Relaxed structures: amorphous Hf56La27Si17 oxide

A learned potential made each cell by melting and quenching, and DFT then relaxed it at 0 K.

A cell of the glass, with its volume free (Hf20La10O67Si6), relaxed in r2SCAN+rVV10:
103
Lattice="11.1322 0 0 0 11.1322 0 0 0 11.1322" pbc="T T T"
La 9.29 3.474 0.082
O 1.365 6.086 0.123
O 4.689 10.957 0.211
Hf 5.289 4.398 0.254
O 7.267 4.605 0.329
Hf 6.904 0.024 0.426
Hf 1.808 8.071 0.422
La 1.898 3.367 0.648
O 4.539 2.537 0.746
O 5.09 8.091 0.672
Hf 10.715 0.11 0.834
Hf 9.796 7.608 1.124
O 3.528 5.096 1.151
O 7.664 7.46 1.163
Hf 2.869 11.112 1.28
O 9.863 9.565 1.478
Si 6.306 8.248 1.702
O 9.809 1.749 1.776
O 1.213 0.988 1.874
O 9.793 5.598 1.872
O 6.882 1.377 2.04
O 2.653 9.18 2.019
O 6.807 9.77 2.101
O 0.61 7.501 2.216
O 5.492 4.499 2.498
O 0.821 3.939 2.663
Si 3.857 4.858 2.743
Hf 5.08 2.14 2.767
O 3.791 0.665 2.941
O 3.302 3.347 3.059
La 7.703 5.435 3.112
Hf 0.159 5.671 3.205
O 6.207 7.607 3.216
Hf 8.772 1.333 3.456
O 3.392 6.059 3.682
O 8.938 7.567 3.73
Hf 1.708 8.667 3.799
O 9.125 10.556 3.873
La 1.422 1.95 4.013
O 7.932 3.176 4.006
Hf 7.69 9.228 4.061
O 0.909 10.32 4.303
O 5.401 2.701 4.68
O 10.013 5.211 4.672
O 7.228 0.866 4.812
O 10.247 1.75 4.837
O 0.591 7.193 4.754
Si 6.912 2.427 5.107
La 4.898 7.199 5.229
O 6.811 5.541 5.308
O 3.075 8.714 5.274
O 6.153 9.4 5.435
Hf 9.824 7.105 5.588
O 2.885 1.565 5.767
O 8.622 8.812 5.881
La 10.518 10.599 6.106
O 1.205 3.411 6.309
O 7.511 2.833 6.552
La 10.06 3.346 6.624
La 4.038 10.901 6.574
Si 2.578 2.732 6.886
Si 7.249 5.753 6.851
O 3.811 3.758 6.978
O 8.887 5.804 7
O 10.818 8.197 7.012
O 3.785 6.592 7.199
O 6.619 7.199 7.233
Hf 7.144 9.294 7.308
O 1.693 10.354 7.364
La 2.056 8.022 7.452
O 8.152 11.033 7.646
O 10.794 1.259 7.674
O 5.289 1.331 7.873
O 6.521 4.785 7.977
O 5.229 9.234 8.053
O 2.471 1.933 8.329
Hf 6.675 2.674 8.401
Hf 4.199 5.09 8.392
O 8.386 8.426 8.625
O 0.518 6.483 8.69
Hf 9.377 0.648 9.029
O 8.656 2.638 9.007
Hf 10.251 8.068 9.025
O 10.667 10.117 8.986
Hf 1.392 0.31 9.12
O 3.505 10.798 9.107
O 2.461 4.774 9.331
O 5.004 3.415 9.519
Hf 4.363 1.431 9.837
Si 1.044 5.437 9.803
O 2.941 8.174 9.898
La 7.131 6.959 9.968
Hf 4.644 9.312 9.987
O 6.475 1.426 10.147
O 5.058 5.908 10.075
O 0.078 4.173 10.167
O 11.035 1.289 10.316
O 6.66 9.527 10.342
O 9.341 6.719 10.408
O 2.558 1.358 10.788
O 0.009 8.259 10.827
O 8.799 0.27 10.963
O 1.423 10.261 11.115

A cell of the glass, with its volume free (Hf20La10O67Si6), relaxed in r2SCAN+rVV10:
103
Lattice="11.124 0 0 0 11.124 0 0 0 11.124" pbc="T T T"
Si 0.006 2.396 0.027
Hf 4.669 4.755 0.238
La 5.207 1.092 0.341
O 4.352 8.542 0.526
O 1.375 2.006 0.792
O 9.737 2.243 0.795
La 8.63 4.834 1.022
O 10.413 9.122 1.227
O 10.034 6.691 1.251
O 5.106 3.297 1.582
O 1.872 8.226 1.564
O 7.395 9.024 1.64
O 3.649 5.888 1.841
La 1.119 5.938 1.91
O 6.909 1.061 2.245
Si 0.607 9.105 2.199
O 7.514 6.442 2.347
Hf 3.864 8.166 2.444
O 0.981 10.666 2.405
O 3.914 1.176 2.475
Hf 1.929 1.27 2.569
Hf 8.99 8.082 2.616
La 9.386 1.139 2.753
O 4.982 9.757 2.875
O 8.368 3.49 3.145
O 2.166 3.854 3.132
O 9.024 10.09 3.18
Hf 5.559 2.362 3.31
O 0.032 8.045 3.337
Hf 6.909 10.274 3.28
O 0.249 2.216 3.369
O 10.901 4.838 3.647
O 5.75 4.575 3.9
O 4.788 6.989 3.858
Si 0.782 3.608 4.003
Hf 3.755 5.165 3.982
O 2.8 9.105 3.96
O 5.648 0.575 4.345
Hf 6.829 6.389 4.273
O 7.044 8.461 4.285
O 1.958 6.234 4.431
O 9.036 6.887 4.364
O 2.277 0.8 4.542
Hf 3.987 10.682 4.572
Si 8.177 3.503 4.731
O 4.09 3.097 4.814
O 6.806 2.578 5.038
Hf 10.851 6.487 4.99
O 7.718 10.711 5.233
O 9.188 2.459 5.5
O 1.093 3.369 5.565
O 7.719 4.815 5.557
Hf 2.69 2.088 6.048
O 4.376 5.549 6.044
La 2.687 7.925 5.991
O 4.84 9.354 5.969
O 0.278 8.126 6.142
Hf 5.509 3.831 6.281
Hf 6.945 9.001 6.302
O 3.999 0.642 6.38
Hf 7.654 1.15 6.433
O 6.654 6.978 6.362
O 10.37 5.396 6.546
O 8.878 8.614 6.91
Si 10.456 8.794 7.317
O 3.81 3.232 7.43
O 6.358 2.338 7.531
La 10.572 3.003 7.535
O 6.985 10.709 7.638
O 1.642 1.659 7.714
O 10.919 10.306 7.652
La 8.596 6.196 7.824
Hf 5.088 6.563 7.929
O 8.919 1.232 7.973
O 6.208 4.866 7.978
O 3.179 7.022 8.029
O 2.527 9.69 8.192
La 4.639 10.591 8.187
O 5.919 8.343 8.351
O 10.583 7.76 8.574
O 1.257 4.179 8.684
O 8.781 4.037 8.847
Hf 1.164 10.973 8.962
Hf 2.913 2.783 9.135
Hf 6.944 3.395 9.279
Hf 7.954 0.048 9.392
O 3.143 0.861 9.741
O 0.087 1.628 9.731
O 4.773 3.102 10.001
O 4.846 6.315 10.004
Si 1.196 4.888 10.115
La 2.693 8.073 10.073
O 8.859 9.592 10.108
O 8.556 6.868 10.185
O 0.789 9.525 10.248
O 6.144 10.529 10.159
O 7.304 1.719 10.329
O 0.95 6.435 10.483
Hf 10.162 8.09 10.554
O 2.663 4.388 10.693
La 6.578 8.196 10.797
O 6.696 4.617 10.914
O 0.067 4.1 11.042

A cell of the glass, with its volume free (Hf20La10O67Si6), relaxed in r2SCAN+rVV10:
103
Lattice="11.1356 0 0 0 11.1356 0 0 0 11.1356" pbc="T T T"
La 4.392 10.17 0.15
O 4.766 3.569 0.208
O 1.25 7.512 0.234
Si 0.256 10.918 0.318
O 7.596 3.416 0.538
O 10.14 5.979 0.546
Hf 9.157 2.046 0.618
Hf 5.744 7.01 0.568
O 7.397 0.74 0.981
Hf 0.157 4.245 1.091
O 7.657 6.402 1.093
O 10.012 0.074 1.178
O 9.468 8.425 1.236
O 6.386 8.996 1.223
O 2.541 2.544 1.313
Hf 3.257 4.546 1.258
Hf 8.114 9.94 1.277
O 1.373 10.395 1.372
O 4.935 1.278 1.536
O 10.89 2.383 1.723
O 3.541 8.31 1.697
Hf 1.517 8.492 1.942
O 4.926 5.798 2.019
Si 3.62 1.948 2.333
O 1.612 4.935 2.38
Hf 9.221 6.666 2.421
O 8.691 2.132 2.771
O 9.96 4.744 2.79
O 0.06 7.384 2.838
O 4.094 3.414 2.997
O 8.247 10.508 3.238
O 3.418 0.805 3.431
La 6.527 0.943 3.468
Hf 10.273 0.925 3.477
O 7.58 5.541 3.591
Hf 4.043 7.825 3.611
Hf 5.431 4.816 3.717
O 5.983 7.918 3.746
O 2.033 8.695 3.919
Hf 8.55 3.764 3.985
O 6.583 3.179 4.056
O 3.569 6.021 4.158
O 9.077 7.658 4.258
O 10.916 10.284 4.337
O 0.592 1.891 4.402
La 0.984 4.369 4.564
Hf 0.108 8.162 4.754
Hf 7.252 7.018 5.098
La 2.093 0.199 5.196
O 9.131 1.249 5.172
O 5.757 5.705 5.444
O 9.667 4.184 5.531
O 4.046 8.696 5.473
O 5.686 10.971 5.481
O 0.825 6.498 5.613
La 8.772 10.125 5.831
O 2.798 4.047 5.969
Si 5.248 9.561 6.106
O 6.586 8.664 6.289
La 3.651 6.105 6.526
O 10.261 8.532 6.467
O 3.336 1.468 6.607
O 7.239 2.814 6.892
O 7.988 6.682 6.899
O 1.852 9.804 7.216
La 9.803 2.47 7.281
La 10.18 6.107 7.31
O 0.407 3.953 7.449
O 0.907 1.365 7.566
Hf 2.275 3.002 7.583
O 4.591 9.813 7.632
La 5.361 1.25 7.714
O 5.7 4.958 7.814
O 7.432 10.705 7.945
Si 6.991 3.946 8.001
Si 3.089 9.301 8.171
O 9.926 10.919 8.158
O 3.083 7.704 8.4
O 2.899 5.051 8.506
O 8.428 4.456 8.582
La 7.001 8.028 8.672
Hf 0.774 10.908 8.687
O 3.788 2.739 8.876
O 0.343 6.954 9.06
Si 8.544 10.961 9.108
O 6.322 3.086 9.277
Hf 4.659 4.485 9.532
O 2.713 10.158 9.507
O 8.868 6.934 9.586
O 8.622 1.292 9.811
Hf 2.1 6.402 9.826
O 5.463 0.544 9.985
O 6.4 5.773 10.184
O 5.276 8.31 10.176
O 8.387 9.733 10.185
O 0.651 0.925 10.391
O 11.116 9.698 10.357
Hf 10.376 7.775 10.597
Hf 8.374 5.128 10.662
O 9.925 3.659 10.76
O 1.687 4.693 10.935
O 3.884 6.011 10.872
Hf 6.109 2.062 11.099

A cell of the glass, with its volume free (Hf20La8O64Si6), relaxed in r2SCAN+rVV10:
98
Lattice="10.8975 0 0 0 10.8975 0 0 0 10.8975" pbc="T T T"
O 0.475 0.453 0.095
O 4.457 1.558 0.063
Hf 9.587 4.777 0.052
Si 4.279 9.241 0.092
La 0.809 8.814 0.267
O 8.567 0.771 0.352
O 4.34 7.657 0.39
O 4.887 5.099 0.711
Hf 6.292 6.515 1.004
Hf 10.133 1.602 1.353
O 8.059 5.629 1.365
O 1.988 6.913 1.355
O 3.816 10.201 1.355
Si 4.491 0.788 1.501
O 2.615 4.216 1.458
O 0.027 5.142 1.477
O 8.774 3.146 1.579
O 9.808 8.869 1.557
La 7.654 9.688 1.602
O 5.973 0.54 2.178
O 6.05 3.107 2.241
Si 1.162 4.365 2.267
O 6.161 7.981 2.404
O 3.736 1.715 2.619
O 1.464 9.163 2.599
O 0.723 2.822 2.671
Hf 4.427 4.282 2.655
O 10.53 0.43 2.971
Hf 7.806 4.204 2.969
O 6.166 5.462 3.178
O 3.847 6.152 3.328
Hf 2.065 7.258 3.291
Hf 10.469 9.321 3.428
O 1.491 5.191 3.629
La 1.822 0.754 3.889
O 8.536 9.423 3.885
Hf 5.754 1.671 4.02
O 7.623 2.518 4.216
O 9.179 5.056 4.173
Hf 5.42 7.173 4.228
O 0.317 7.581 4.403
O 3.47 8.408 4.362
O 4.678 3.46 4.5
O 7.337 7.354 4.911
O 4.078 0.206 4.952
O 6.878 0.24 4.97
La 0.132 3.993 5.229
O 0.599 10.017 5.263
Si 4.047 9.528 5.386
O 5.556 8.949 5.475
O 1.814 2.229 5.685
Hf 7.617 9.378 5.677
Hf 8.605 6.148 5.77
O 7.43 4.421 6.119
Hf 7.924 1.663 6.189
O 5.198 6.187 6.183
O 5.921 2.101 6.3
Hf 0.337 8.372 6.343
Hf 5.38 4.141 6.391
O 9.239 8.136 6.416
O 9.505 2.876 6.571
O 10.469 5.972 6.667
O 3.293 9.524 6.837
O 8.727 10.815 6.775
Si 2.217 2.846 7.141
O 1.782 7.222 7.142
O 1.452 4.253 7.196
O 3.804 3.14 7.3
La 4.367 0.775 7.594
O 7.162 8.528 7.716
O 8.071 6.181 7.822
Hf 8.287 4.042 8.102
O 1.963 1.713 8.291
O 6.066 4.53 8.269
Hf 5.997 6.599 8.269
O 7.911 2.062 8.383
Hf 3.15 8.053 8.413
O 10.667 9.045 8.381
O 6.228 0.052 8.459
Hf 0.754 5.706 8.47
O 5.104 8.538 8.636
Hf 8.977 7.885 8.667
La 9.636 0.463 8.945
O 10.101 4.441 8.894
O 4.057 6.292 8.933
Si 6.499 9.461 9.05
O 1.799 7.184 9.677
O 8.138 9.468 9.694
O 1.928 4.611 9.793
O 10.065 6.696 9.906
O 3.091 9.559 9.88
O 7.85 4.14 10.091
O 6.909 7.072 10.065
La 2.01 2.343 10.527
O 5.827 9.722 10.661
O 10.704 2.944 10.834
La 6.828 2.327 10.851
Hf 3.076 5.914 10.851

A cell of the glass, with its volume free (Hf19La10O65Si6), relaxed in r2SCAN+rVV10:
100
Lattice="11.071 0 0 0 11.071 0 0 0 11.071" pbc="T T T"
Hf 5.347 0.414 0.089
O 3.929 6.346 0.338
O 8.863 6.856 0.407
Si 10.485 6.556 0.595
O 6.364 7.295 0.62
La 2.649 8.455 0.616
O 1.486 1.143 0.71
O 4.711 9.732 0.741
O 8.638 3.897 0.993
Si 3.387 4.956 0.997
O 6.813 1.707 1.179
La 0.433 3.283 1.157
La 10.244 10.518 1.222
Hf 7.301 5.732 1.581
O 7.912 9.628 1.605
O 4.318 1.272 1.697
O 1.972 5.179 1.754
O 9.89 1.493 2.038
O 10.758 6.435 2.203
O 4.253 4.243 2.276
O 1.166 10.093 2.351
Hf 2.432 0.774 2.455
O 6.796 4.004 2.605
Hf 8.42 2.622 2.652
O 2.304 7.722 2.756
La 5.784 8.796 2.79
O 5.478 6.371 2.948
Hf 5.456 2.465 2.99
O 1.898 2.574 2.986
O 8.039 6.929 2.991
O 3.6 9.927 3.38
Hf 1.224 6.152 3.453
Si 4.605 5.226 3.608
O 9.577 3.623 3.848
O 7.137 1.842 4.117
Hf 1.77 9.154 4.134
O 4.247 1.687 4.413
O 3.192 5.582 4.374
O 5.875 10.591 4.363
O 1.994 0.337 4.534
Si 7.853 7.254 4.541
O 5.2 4.088 4.616
O 0.605 4.723 4.816
O 6.513 8.032 4.939
O 1.141 7.42 5.025
O 9.072 8.326 4.989
La 2.62 3.238 5.214
Si 10.477 3.665 5.185
O 0.132 9.951 5.221
Hf 3.971 10.868 5.154
O 0.316 2.312 5.424
O 7.997 5.974 5.522
Hf 7.045 0.26 5.739
O 9.07 11.047 5.74
Si 9.75 9.544 5.793
O 2.909 9.233 6.004
Hf 0.825 0.57 6.315
La 6.948 4.012 6.375
O 9.503 3.9 6.459
La 2.744 6.68 6.839
O 2.832 0.696 6.882
O 5.182 10.867 6.858
O 6.746 1.743 7.073
O 7.423 9.835 7.246
O 4.171 3.284 7.321
O 9.891 9.063 7.327
O 1.635 4.615 7.549
La 8.211 7.277 7.48
O 11.046 1.596 7.927
Hf 4.709 1.513 8.029
O 0.83 10.392 8.004
O 6.693 5.483 8.195
O 4.346 8.339 8.243
Hf 2.816 9.773 8.189
O 1.801 7.973 8.431
O 10.171 6.74 8.538
Hf 5.899 9.596 8.482
La 8.99 0.51 8.609
La 10.487 4.251 8.645
O 3.906 5.599 8.761
Hf 2.844 3.829 8.97
Hf 11.008 8.472 9.002
O 3.021 1.801 9.162
O 8.533 2.811 9.273
O 6.747 7.902 9.25
O 4.437 10.82 9.265
Hf 1.149 1.012 9.698
Hf 5.507 6.263 9.728
O 5.741 1.997 9.771
O 0.998 3.104 9.875
O 9.395 9.331 10.005
O 2.005 10.111 10.092
O 6.891 10.45 10.115
O 10.344 0.718 10.382
Hf 7.263 3.082 10.711
O 3.317 3.842 10.948
O 6.345 4.832 10.89
O 10.873 5.208 10.888
O 0.278 7.84 11.048
Hf 7.762 8.638 11.011

A cell of the glass, with its volume free (Hf20La10O67Si6), relaxed in r2SCAN+rVV10:
103
Lattice="11.2713 0 0 0 11.2713 0 0 0 11.2713" pbc="T T T"
O 4.354 2.48 0.242
O 3.687 5.339 0.217
O 7.698 0.895 0.347
O 0.285 7.544 0.283
O 4.131 7.97 0.403
O 5.49 10.336 0.545
O 1.762 2.373 1.012
O 6.21 6.178 1.241
O 2.199 9.589 1.22
Hf 1.262 0.18 1.346
O 9.072 3.358 1.501
O 5.928 3.753 1.588
O 9.017 6.425 1.648
O 8.107 9.036 1.707
O 11.014 10.101 1.675
Si 4.854 2.563 1.811
Hf 7.719 4.865 1.842
O 2.08 6.803 1.953
Hf 6.807 11.033 1.961
Hf 0.819 8.357 2.25
O 5.51 1.286 2.517
La 4.162 6.037 2.528
Si 8.724 7.771 2.572
O 2.63 0.644 2.782
O 3.712 3.268 2.755
O 0.133 1.193 2.943
Hf 1.69 2.583 3.151
O 10.184 8.14 3.178
O 0.302 3.915 3.323
O 5.869 9.822 3.306
O 8.011 0.331 3.576
O 7.665 4.16 3.698
O 7.57 7.241 3.669
La 9.698 2.755 3.819
O 1.362 9.297 3.908
La 3.495 10.288 4.041
La 10.548 10.534 4.105
O 4.334 7.836 4.172
Hf 6.241 8.479 4.741
O 3.899 5.225 4.76
O 2.191 2.399 5.098
La 4.499 2.961 5.065
O 8.221 9.235 5.286
La 7.893 5.401 5.541
Hf 7.496 0.177 5.597
O 9.465 0.899 5.641
O 9.905 4.278 5.739
Hf 3.451 6.86 5.83
O 9.733 6.971 5.825
O 3.744 0.431 5.94
O 5.919 10.076 5.99
O 6.409 1.749 6.105
O 1.448 6.821 6.085
O 0.724 0.106 6.195
O 5.849 7.04 6.248
Si 9.258 8.451 6.282
O 10.488 9.479 6.344
O 3.46 8.824 6.549
Hf 11.227 5.499 6.559
O 6.077 4.221 6.744
Hf 2.153 1.313 6.913
Hf 10.28 0.136 7.416
O 3.711 2.751 7.385
O 1.238 4.21 7.363
Hf 4.488 10.345 7.508
O 8.172 11.096 7.546
O 3.674 5.983 7.679
La 1.365 8.994 7.672
O 8.659 8.233 7.782
Hf 5.706 5.845 7.927
Hf 5.728 2.559 7.96
O 7.811 5.8 8.022
O 2.698 11.006 8.174
O 0.315 1.561 8.293
O 10.42 6.163 8.334
O 5.586 0.583 8.47
Si 8.917 6.834 8.584
Hf 2.678 4.393 8.653
O 10.921 10.058 8.788
O 4.94 4.136 9.121
O 4.931 9.405 9.253
Hf 7.384 0.215 9.385
O 7.18 2.383 9.356
O 9.4 1.017 9.452
O 2.383 2.722 9.732
Si 10.926 1.644 9.776
O 5.834 6.424 9.808
O 2.301 8.559 9.836
O 1.563 5.581 9.904
O 8.934 7.148 10.168
O 7.922 9.801 10.162
O 10.447 3.121 10.306
La 10.097 9.526 10.812
O 0.145 0.651 10.938
La 10.57 5.549 10.932
Hf 3.703 9.791 10.854
Hf 8.509 2.62 10.957
O 7.643 4.445 11.001
Hf 5.509 4.806 10.971
O 2.845 0.41 11.088
Si 2.815 2.038 11.095
Hf 2.381 7.005 11.138
La 6.523 8.187 11.122
